Relaxed structures from a DFT study of interstitial Ca in Al2Ca (Fd-3m)

They can include metastable forms and reference structures, such as a clean host or a free molecule. Learned potentials proposed many of the starting structures, and made any amorphous part.

A periodic cell (Al64Ca33), relaxed in r2SCAN:
97
Lattice="7.9829 7.9829 7.9829 -7.9829 7.9829 7.9829 -7.9829 -7.9829 7.9829" pbc="T T T"
Al -3.004 -1.008 3.024
Al 1.005 3.079 3.105
Ca -0.006 -0.005 4.035
Ca -3.979 3.968 3.979
Ca -4.046 -4.045 4.109
Ca 4.053 4.055 4.138
Al -2.987 1.009 4.987
Al -1.018 3.011 5.007
Al 0.991 5.004 5.005
Ca -1.946 -1.944 5.985
Ca 1.996 1.998 6.013
Ca 5.953 5.955 5.983
Al -5.119 -5.112 7.001
Al -0.995 1.018 6.977
Al -3 3.002 6.986
Al -4.956 4.97 6.977
Al 2.981 4.991 7.019
Al 0.994 7 7.002
Al -4.858 -2.64 7.074
Ca -3.962 0.085 8.011
Ca -7.988 3.961 7.998
Ca -0.012 4.012 7.96
Ca 3.959 7.979 7.998
Ca -6.905 -6.903 8.831
Al -2.933 -2.931 9.037
Al -8.97 -0.996 8.976
Al -0.977 -0.976 8.95
Al -6.994 1.011 8.988
Al 0.984 0.986 8.971
Al -4.986 3 8.972
Al 2.995 2.996 8.982
Al -2.998 5.014 8.968
Al 4.986 4.988 9.01
Al 6.914 6.915 8.972
Al -0.998 6.997 8.976
Al 1.009 8.973 8.988
Al -4.805 -4.805 9.434
Ca -5.995 -1.951 10.01
Ca -9.989 2.002 9.992
Ca -2.002 2.016 9.968
Ca -5.96 5.923 9.99
Ca 2 5.978 9.993
Ca -1.952 9.973 10.01
Al 0.947 3.052 10.845
Al -1.019 5.004 10.941
Al -8.991 -2.975 10.973
Al -3.036 -0.977 10.978
Al -5.017 1.015 10.975
Al -6.992 2.992 10.982
Al -8.993 4.98 11.007
Al -2.976 6.976 10.973
Al 2.99 8.975 10.982
Al 1.013 10.95 10.975
Al -4.905 8.989 11.088
Ca -0.177 -0.175 11.811
Ca -8.004 0.01 11.974
Ca -4.016 4.006 11.963
Ca 0.009 7.963 11.974
Al -3.031 0.982 12.948
Al -1.111 3.045 12.905
Al 0.98 12.936 12.948
Al -5.022 -0.982 12.987
Al -11.076 1.024 12.986
Al -8.966 2.994 12.961
Al 1.023 4.889 12.988
Al -6.976 4.997 12.97
Al -4.973 6.966 12.99
Al 2.993 7.002 12.96
Al -2.981 8.976 12.988
Al -0.984 10.945 12.987
Ca 1.44 1.44 13.303
Ca -9.988 -1.982 13.963
Ca -6.003 1.997 13.969
Ca -1.983 5.979 13.963
Ca 1.996 9.965 13.969
Al -1.184 0.939 14.881
Al 0.938 14.783 14.881
Al -8.959 0.994 14.958
Al -3.014 3.028 14.96
Al -4.983 4.984 14.969
Al -6.966 6.989 14.96
Al 0.992 7.008 14.958
Al -0.985 8.978 14.985
Al -2.994 10.966 15.002
Al -10.628 3.125 15.057
Ca -11.924 0.052 15.884
Ca 0.048 4.044 15.885
Ca -3.972 7.972 15.942
Ca -7.901 4.022 15.993
Al -4.985 2.999 16.955
Al -2.97 4.987 16.951
Ca -2.062 2.024 17.973
Ca -5.969 5.983 17.951
Al -4.932 8.931 18.828
Al -2.98 6.966 18.924
Al -8.961 4.949 18.961
Al -4.939 6.873 20.888

A periodic cell (Al64Ca33), relaxed in r2SCAN:
97
Lattice="7.9829 7.9829 7.9829 -7.9829 7.9829 7.9829 -7.9829 -7.9829 7.9829" pbc="T T T"
Al -1.096 -1.097 1.603
Ca -0.006 -0.004 4.189
Al -3.02 1.009 5.026
Al -1.026 2.997 5.02
Ca -2.008 -2.007 6.012
Ca 1.991 1.993 6.007
Ca -1.97 5.976 5.975
Al -6.39 6.884 6.883
Al -4.987 -2.962 6.956
Al -0.999 0.984 7.026
Al -2.965 2.959 7.002
Al -4.869 4.847 6.954
Al 2.933 4.964 7.008
Al 7.169 7.177 7.179
Ca -4.005 0.005 7.984
Ca 0.002 3.979 7.986
Ca -7.026 -7.024 8.939
Al -4.921 -4.919 8.947
Al -3.006 -3.005 8.969
Al -0.991 -0.99 9.006
Al -6.992 1.032 8.973
Al 0.991 0.992 9.013
Al -4.981 2.981 8.988
Al 2.971 2.972 8.987
Al -2.957 4.964 8.989
Al 4.977 4.978 8.978
Al -0.957 6.985 8.965
Ca -5.992 -1.975 9.974
Ca -1.985 1.979 9.981
Ca -5.947 5.913 10.019
Ca 1.998 5.999 9.96
Ca -1.977 9.975 9.973
Ca 5.913 10.02 10.018
Al -3.021 -0.973 10.915
Al -0.981 5.019 10.94
Al -7.018 -4.919 11.044
Al -9.009 -2.962 10.979
Al -5.012 1.006 10.953
Al -6.977 2.98 10.985
Al 1.006 3.004 10.961
Al -2.964 6.958 10.978
Al -4.922 8.949 11.046
Al 2.979 8.99 10.985
Al -9.011 4.845 11.097
Al 4.845 6.957 11.096
Ca -4.077 -4.075 11.889
Ca -7.981 0.005 11.96
Ca -4.013 4.007 11.953
Ca 3.97 3.971 11.988
Ca 0.003 7.985 11.96
Ca -0.035 -0.034 12.101
Al -1.028 3.116 12.827
Al -5.05 -0.973 12.945
Al -10.94 1.008 12.945
Al 1.007 5.028 12.945
Al -0.974 10.916 12.944
Al -6.996 -3.005 12.959
Al -3.007 0.997 12.959
Al -8.964 2.959 13.001
Al -6.976 4.964 13.009
Al -4.987 6.958 13.003
Al 2.958 7.003 13
Al -3.007 8.97 12.959
Al 0.997 12.958 12.957
Ca -2.378 -2.378 13.585
Ca 2.036 2.038 13.894
Ca -5.984 1.979 13.98
Ca -2.008 6.014 13.958
Ca 1.978 9.983 13.98
Al -1.098 1.601 14.866
Al -10.946 2.997 14.94
Al -3.138 3.115 14.938
Al -6.96 -0.99 14.974
Al -8.94 0.984 14.966
Al -5.025 5.019 14.985
Al -7 6.985 15.009
Al 0.983 7.028 14.966
Al -0.991 9.007 14.974
Al -3.021 10.917 14.991
Ca -3.866 -0.033 15.931
Ca -0.035 12.102 15.93
Ca -11.78 -0.007 15.958
Ca -7.979 3.979 15.967
Ca -0.007 4.189 15.959
Ca -4.005 7.986 15.969
Al -0.999 7.028 16.948
Al -6.953 0.992 16.956
Al -5.004 3.004 16.971
Al -3.02 5.028 16.973
Ca -1.985 9.983 17.943
Ca -6.005 5.999 17.964
Al -6.978 2.972 18.936
Al -8.957 4.962 18.897
Al -2.965 7.003 18.923
Al -4.98 8.99 18.945
Ca -3.977 3.971 19.935
Al -4.869 6.956 20.812

A periodic cell (Al64Ca33), relaxed in r2SCAN:
97
Lattice="7.9829 7.9829 7.9829 -7.9829 7.9829 7.9829 -7.9829 -7.9829 7.9829" pbc="T T T"
Al 0.61 2.654 2.828
Al -2.996 0.975 4.987
Al -1.01 2.98 5.002
Al 0.61 5.153 5.328
Ca -2.008 -2.009 6.003
Ca -5.903 1.977 6.004
Ca 1.997 2.006 5.976
Ca -2.122 6.041 6.053
Al 2.991 4.946 6.857
Al -4.99 -2.99 6.953
Al -0.99 0.994 6.987
Al -2.996 2.994 7.006
Al -4.99 4.997 7.006
Ca -7.977 -3.998 7.985
Ca -3.942 0.029 7.952
Ca -7.97 3.995 7.997
Ca -0.037 3.972 8.05
Al -3.033 -3.011 9.037
Al -6.997 1.072 8.969
Al -4.986 3.014 8.99
Al 2.993 2.992 8.962
Al -3.005 4.999 9.006
Al -1.027 7.001 9.019
Al 0.987 8.993 8.994
Ca -6.016 -1.685 9.666
Ca 5.861 9.911 9.923
Ca -9.975 1.987 9.991
Ca -2.008 1.978 9.99
Ca -5.989 6.013 9.991
Ca 1.994 5.973 9.951
Al -8.866 -2.995 10.977
Al -3.033 -1.055 10.992
Al -10.954 -1.001 10.979
Al -4.99 1.028 10.971
Al -6.982 3.01 10.987
Al 1.003 2.993 10.97
Al -8.994 4.975 10.978
Al -1.011 4.986 10.989
Al -3.007 7 10.992
Al 4.978 6.958 10.965
Al 2.993 8.958 10.968
Al -4.991 9.107 11.018
Al 1.045 10.97 10.972
Ca -5.454 -3.537 11.518
Ca -11.928 -3.989 11.97
Ca -7.977 -0.004 11.979
Ca 0.001 0 11.966
Ca -3.998 4.004 11.977
Ca 3.985 3.987 11.96
Ca -8.02 7.914 11.992
Ca 0.013 7.967 11.969
Ca -3.125 11.835 12.112
Al -5.024 -0.946 13.011
Al -10.983 1.009 12.969
Al -3.012 0.997 12.964
Al -8.996 3 12.978
Al -1.013 2.986 12.964
Al -6.98 4.995 12.971
Al 1.001 4.977 12.954
Al -4.99 7.002 12.972
Al 2.997 6.974 12.95
Al -2.946 8.935 13.015
Al 1.046 12.975 12.977
Al -0.704 10.855 13.092
Ca 1.983 1.987 13.944
Ca -1.969 -1.956 14.003
Ca -6 2.02 13.977
Ca -1.991 5.973 13.977
Al -1.024 0.988 14.94
Al 0.986 6.995 14.892
Al -7.031 -0.925 15.037
Al -9.007 1.025 14.976
Al -10.995 3 14.968
Al -3.001 2.995 14.955
Al -4.986 4.998 14.966
Al -6.982 6.986 14.966
Al -0.964 8.954 14.994
Al -2.946 10.932 15.012
Al 0.987 14.953 14.954
Ca -12.002 0.013 15.976
Ca -4.019 -0.011 15.951
Ca -7.982 3.998 15.964
Ca -3.983 7.982 15.965
Al -15.014 0.928 16.89
Al -13.006 2.953 16.91
Al -4.987 3 16.949
Al -3.007 12.955 16.947
Al -1.027 14.928 16.946
Al -2.971 4.985 16.965
Al -8.959 6.985 16.962
Al -1.002 6.994 16.953
Al -6.982 8.981 16.961
Ca -9.951 1.961 17.921
Ca -5.927 5.998 17.949
Al -8.774 5.058 18.889
Al -4.986 8.982 18.949
Al -4.987 6.998 20.947

A periodic cell (Al64Ca33), relaxed in r2SCAN:
97
Lattice="7.9829 7.9829 7.9829 -7.9829 7.9829 7.9829 -7.9829 -7.9829 7.9829" pbc="T T T"
Al -2.971 -0.966 3.022
Ca -0.028 -0.025 3.941
Al -4.986 -0.982 4.992
Al -2.972 1.013 4.995
Al -0.865 2.998 5.021
Ca 2.454 3.462 5.523
Ca -2.005 -2.006 5.972
Ca -5.968 2.005 5.98
Al -4.995 -2.995 6.957
Al -1.037 0.952 7.017
Al -2.97 2.997 6.975
Al -4.978 4.987 6.973
Al 3.165 5.38 7.314
Ca -3.999 -0.002 7.98
Ca -7.952 4.007 7.979
Ca 0.016 3.992 7.962
Al 2.957 2.998 8.842
Al -6.972 -6.964 8.97
Al -6.977 1.008 8.958
Al -4.974 2.993 8.968
Al -2.986 4.989 8.969
Al -8.947 7.014 8.979
Al -0.995 6.98 8.972
Al 1.004 8.986 8.992
Ca -1.96 9.933 9.937
Ca -9.959 -5.957 9.978
Ca -5.987 -1.999 9.97
Ca -1.99 1.99 9.967
Ca -5.974 5.989 9.966
Ca 1.983 6.026 10.035
Al -7.018 -4.952 10.913
Al -9.045 -2.945 10.892
Al 1.002 2.997 10.948
Al -2.978 -0.991 10.956
Al -4.987 0.978 10.968
Al -6.973 2.994 10.951
Al -8.962 5.003 10.98
Al -0.992 4.989 10.964
Al -2.987 6.966 10.965
Al -5 9.023 11.022
Al 3.01 8.995 10.991
Al 1.025 10.976 10.976
Ca -8.045 0.13 11.908
Ca 3.984 3.995 11.936
Ca -11.942 -3.988 11.976
Ca -0.003 -0.002 11.977
Ca -3.974 3.934 11.952
Ca -0.011 7.998 11.975
Al -7.319 -2.603 12.796
Al -4.915 6.781 12.892
Al -4.984 -1.11 12.962
Al -10.997 1.012 12.95
Al -2.99 0.978 12.965
Al -8.997 2.997 12.953
Al -0.991 2.993 12.952
Al -6.985 4.944 12.958
Al 1.004 4.987 12.955
Al -3.045 9.022 12.978
Al -0.961 10.979 12.957
Al 1.021 12.971 12.972
Ca 1.997 2.005 13.946
Ca -10.041 -1.956 13.978
Ca -5.978 1.951 13.955
Ca -1.989 5.989 13.952
Ca -6.119 9.115 14.098
Al -10.982 2.993 14.936
Al -2.974 2.994 14.95
Al 0.996 7.003 14.949
Al -0.993 9.002 14.95
Al -14.955 -0.98 14.964
Al -6.992 -0.984 14.97
Al -8.997 1.003 14.956
Al -0.98 1.008 14.955
Al -4.98 4.944 14.963
Al -2.936 11.013 14.996
Al -7.1 6.694 15.077
Ca -0.002 4.007 15.93
Ca -11.981 0.015 15.971
Ca -3.931 0.129 16.022
Ca -7.995 3.91 15.973
Ca -3.946 7.958 15.989
Al -12.962 2.997 16.922
Al -10.96 5.004 16.878
Al -3.002 5.003 16.94
Al -1.001 7.014 16.925
Al -4.976 2.997 16.975
Al -9.002 6.953 16.979
Al -7.023 8.935 16.997
Al -2.915 13.021 17.022
Ca -2.001 10.009 17.936
Ca -5.978 5.977 17.965
Al -8.901 5.004 18.937
Al -3.028 7.017 18.932
Al -5 8.996 18.933
Ca -11.659 4.022 19.637
Al -4.998 7.001 20.946
Ca -9.976 5.984 21.947

A periodic cell (Al64Ca33), relaxed in r2SCAN:
97
Lattice="7.9829 7.9829 7.9829 -7.9829 7.9829 7.9829 -7.9829 -7.9829 7.9829" pbc="T T T"
Ca -4 -3.986 4.005
Ca 0.003 0.005 3.985
Ca -3.948 3.99 3.995
Ca 2.53 3.527 4.457
Al -4.989 -0.998 4.998
Al -2.974 1.002 4.986
Al -0.885 2.996 4.988
Ca -5.991 -5.972 6.014
Ca -1.994 -1.986 5.973
Ca -5.931 1.986 5.998
Ca 6.012 6.022 6.026
Al -4.993 -2.991 7.002
Al -6.985 -0.996 6.986
Al -1.006 0.989 6.995
Al -2.974 2.999 6.982
Al -4.99 4.984 6.999
Al 2.957 5.031 7.039
Al 0.95 7.055 7.056
Ca -3.986 0.002 7.983
Ca 0.003 3.999 7.979
Ca -4.021 7.995 7.996
Ca 3.962 7.971 7.972
Al -2.947 -2.948 8.934
Al -7.033 8.911 8.912
Al -8.976 -0.993 8.977
Al -6.985 0.998 8.981
Al -4.989 2.986 8.982
Al 2.99 2.991 9.012
Al -3.003 4.989 8.992
Al 4.968 4.984 8.98
Al -1.026 6.996 9.008
Al 6.957 6.96 8.971
Al -4.993 -4.945 9.109
Al 0.982 0.988 9.057
Ca -1.971 9.941 9.945
Ca -5.989 -2.006 9.991
Ca -1.994 2.011 9.97
Ca -6.003 5.964 9.97
Ca 1.98 5.997 10.004
Al -7.372 -5.148 10.639
Al -2.948 -0.95 10.932
Al -5.026 8.928 10.936
Al -8.997 -2.978 10.962
Al -4.993 0.982 10.975
Al -6.983 2.989 10.976
Al 0.998 3.007 10.994
Al -8.999 4.984 10.969
Al -1.016 4.998 10.983
Al -3.015 6.987 10.983
Al 4.98 6.975 10.979
Al 2.993 8.969 10.983
Ca 0.011 0.017 11.979
Ca -8.023 0.07 11.955
Ca -4 3.979 11.97
Ca -0.002 7.984 11.981
Al -4.993 -1.125 12.929
Al -12.975 -0.974 12.98
Al -10.991 1.025 12.983
Al -3.009 0.984 12.955
Al -8.997 3.009 12.969
Al -1.014 2.998 12.958
Al -6.984 4.973 12.96
Al 1 4.991 12.978
Al -4.993 6.955 12.976
Al -3.036 9.04 12.954
Al -0.796 10.911 13.039
Al -7.372 -2.654 13.132
Ca -10.106 -1.928 14.023
Ca -5.991 1.97 13.956
Ca -2.01 6.006 13.957
Ca -6.021 9.664 14.286
Al -1.029 0.983 14.929
Al -3.008 2.984 14.942
Al -3.036 10.996 14.91
Al -9.012 1.039 14.984
Al -10.992 3.012 14.983
Al -4.988 4.969 14.957
Al -7.001 6.91 14.979
Al -0.98 8.983 14.967
Ca -0.04 4.012 15.897
Ca -7.972 3.988 15.95
Ca -3.945 7.954 15.996
Ca -0.002 11.969 15.966
Al -4.992 2.987 16.942
Al -2.999 4.99 16.941
Al -8.95 7.013 16.937
Al -6.998 1.014 16.976
Ca -2.123 1.944 17.895
Ca -5.906 6.007 17.944
Ca -2.01 9.993 17.944
Al -8.69 5.11 18.84
Al -6.94 2.991 18.953
Al -2.999 7.009 18.96
Al -4.988 8.993 18.981
Ca -11.116 4.135 19.814
Al -6.94 4.997 20.959
Al -6.998 6.974 22.937

A periodic cell (Al64Ca33), relaxed in r2SCAN:
97
Lattice="7.9829 7.9829 7.9829 -7.9829 7.9829 7.9829 -7.9829 -7.9829 7.9829" pbc="T T T"
Al -3.012 -1.014 3.013
Al 0.667 2.602 3.166
Ca -3.997 -3.998 4.027
Ca -3.957 3.985 3.987
Al -4.998 -1.016 5.013
Al -3.025 0.964 5.014
Al -1.059 2.943 5.071
Al 0.966 4.95 5.05
Ca -5.975 2.004 5.981
Ca 1.998 1.996 5.992
Ca -1.974 5.955 5.985
Al -0.999 0.967 7.021
Al -3 2.978 7.006
Al -4.973 4.984 6.972
Al 3.006 4.984 7.025
Al 1.013 6.961 6.993
Al -5.024 -3.001 7.121
Ca -3.929 7.852 7.924
Ca -7.964 -3.995 8.002
Ca -3.944 0.022 7.958
Ca 0 3.973 8.016
Ca 3.987 7.966 7.975
Al -7.098 1.287 8.869
Al -4.978 3.037 8.983
Al 2.99 2.992 9.007
Al -2.972 4.986 8.996
Al 4.987 4.988 9.011
Al -0.978 6.973 8.992
Al 6.971 6.977 8.99
Al -6.991 8.963 8.976
Al 1.013 8.961 8.982
Ca -6.119 -1.136 9.848
Ca -9.986 2.004 9.992
Ca -1.987 1.991 9.994
Ca -5.976 6.029 9.991
Ca 1.999 5.976 10.001
Ca 5.927 9.937 9.968
Ca -1.991 9.979 9.981
Ca -5.523 -3.463 10.444
Al -8.846 -3.001 10.943
Al -10.953 -1.016 10.969
Al -3.042 -1.042 10.968
Al -6.983 3.037 10.989
Al 1.006 2.993 10.991
Al -8.995 4.984 10.993
Al -0.989 4.987 10.994
Al -2.988 7.002 10.982
Al 2.987 8.963 10.983
Al -4.982 9.091 10.984
Al 1.023 10.975 10.973
Al -4.913 1.2 11.054
Ca -8.009 0.022 12.023
Ca -3.972 4.046 11.994
Ca -8.042 7.852 12.037
Ca 0 7.982 11.969
Ca -3.671 11.941 12.296
Al -4.998 -1.042 12.924
Al -10.952 0.964 12.941
Al -12.954 -1.014 12.955
Al -2.986 1.014 12.981
Al -8.961 2.978 12.966
Al -0.99 2.991 12.982
Al -6.971 4.986 12.995
Al 1.005 4.984 12.998
Al -4.985 7.002 12.979
Al -2.976 8.971 12.991
Al -0.915 10.959 12.992
Al 1.027 12.971 12.97
Ca -1.958 -1.952 14.009
Ca -5.972 1.991 13.98
Ca -9.982 5.955 13.993
Ca -1.988 5.991 13.979
Al -10.896 2.943 14.907
Al 0.962 7.028 14.931
Al -8.945 0.967 14.967
Al -0.993 1.001 14.973
Al -2.984 2.991 14.977
Al -4.972 4.987 14.978
Al -6.975 6.973 14.988
Al -1.016 9.01 14.95
Al -2.974 10.959 15.052
Ca -7.95 3.973 15.967
Ca -3.997 7.982 15.966
Ca -0.01 12.053 15.956
Al -12.801 2.601 16.633
Al -10.916 4.95 16.933
Al -1.035 7.028 16.929
Al -4.976 2.993 16.972
Al -2.968 4.984 16.971
Al -8.974 6.961 16.979
Al -6.984 8.961 16.98
Ca -5.966 5.976 17.966
Al -8.942 4.984 18.972
Al -4.984 8.963 18.954
Ca -7.992 7.966 19.954
Ca -5.998 9.937 21.893
Al -6.976 6.977 22.937
